Relaxed point defects in Bi4Ni6O19 (I23)

Each is one defect in a periodic cell, named by the atoms that it adds and removes. Nearby atoms may have rearranged, and its site needn't be the most stable one. Unless it was free, the lattice is the bulk crystal's, which may come from another functional.

One O vacancy (Bi8Ni12O37), relaxed in r2SCAN:
57
Lattice="0 0 -8.524 0 8.524 0 8.524 8.524 -8.524" pbc="T T T"
O 7.059 13.097 -15.231
O 8.241 10.98 -14.23
O 6.707 7.059 -13.097
Ni 5.599 8.524 -12.786
O 7.25 12.786 -12.786
O 6.707 9.989 -12.475
Bi 5.675 5.675 -11.373
O 8.241 14.592 -11.342
O 5.706 8.241 -10.98
O 2.818 8.807 -10.98
O 7.059 12.475 -10.342
Bi 6.957 10.091 -10.091
O 3.951 6.707 -9.989
O 4.573 10.342 -9.989
Ni 4.262 8.524 -9.873
O 4.262 4.262 -9.798
O 2.456 2.818 -8.807
O 6.068 14.23 -8.807
Ni 1.349 4.262 -8.524
Ni 4.262 5.599 -8.524
O 2.991 8.524 -8.524
O 5.533 8.524 -8.524
Ni 4.262 11.449 -8.524
Ni 7.175 12.786 -8.524
O 2.456 5.706 -8.241
O 6.068 11.342 -8.241
O 4.262 4.262 -7.25
Ni 4.262 8.524 -7.175
O 4.573 6.707 -7.059
O 3.951 10.342 -7.059
Bi 1.567 1.567 -6.957
Bi 6.957 6.957 -6.957
O 1.465 3.951 -6.707
O 2.818 8.241 -6.068
O 5.706 8.807 -6.068
Bi 2.849 5.675 -5.675
O 0.283 6.068 -5.706
Bi 5.675 11.373 -5.675
Ni 0 4.262 -5.599
O 0 0 -5.533
O 1.818 9.989 -4.573
Ni 0 1.349 -4.262
O 1.274 4.262 -4.262
O 4.262 4.262 -4.262
Ni 0 7.175 -4.262
O 4.262 7.25 -4.262
Ni 2.925 8.524 -4.262
O 4.262 9.798 -4.262
O 1.818 7.059 -3.951
O 0 0 -2.991
Ni 0 4.262 -2.925
O 0.283 2.456 -2.818
Bi 2.849 2.849 -2.849
O 1.465 4.573 -1.818
Bi 1.567 6.957 -1.567
O 0 2.991 0
O 0 5.533 0
